Relaxed structures: CaAg2S2

In CaAg2S2, a fraction x of the Ca atoms was replaced by Ba. Every composition used one cell of 10 atoms with 2 of these sites, and the atoms and the lattice relaxed.

CaAg2S2 (P-3m1), relaxed in optB88-vdW (VASP):
{"group": "P-3m1", "cell": {"a": 4.187, "c": 6.85}, "sites": [["Ag", "2d", "1/3", "2/3", 0.6207], ["Ca", "1a", 0, 0, 0], ["S", "2d", "1/3", "2/3", 0.2215]]}

BaCaAg4S4 (C2/m), relaxed in PBEsol (our DFT code):
{"group": "C2/m", "cell": {"a": 15.631, "b": 4.232, "c": 7.337, "beta": 117.93}, "sites": [["Ag", "4i", 0.1873, 0, 0.8537], ["Ag", "4i", 0.189, 0.5, 0.355], ["Ba", "2a", 0, 0, 0], ["Ca", "2d", 0, 0.5, 0.5], ["S", "4i", 0.1203, 0, 0.4633], ["S", "4i", 0.1226, 0.5, 0.9427]]}

BaCaAg4S4 (C2/m), relaxed in optB88-vdW (VASP):
{"group": "C2/m", "cell": {"a": 15.855, "b": 4.31, "c": 7.473, "beta": 117.87}, "sites": [["Ag", "4i", 0.1897, 0, 0.8553], ["Ag", "4i", 0.19, 0.5, 0.3568], ["Ba", "2a", 0, 0, 0], ["Ca", "2d", 0, 0.5, 0.5], ["S", "4i", 0.1175, 0, 0.4616], ["S", "4i", 0.1196, 0.5, 0.9365]]}
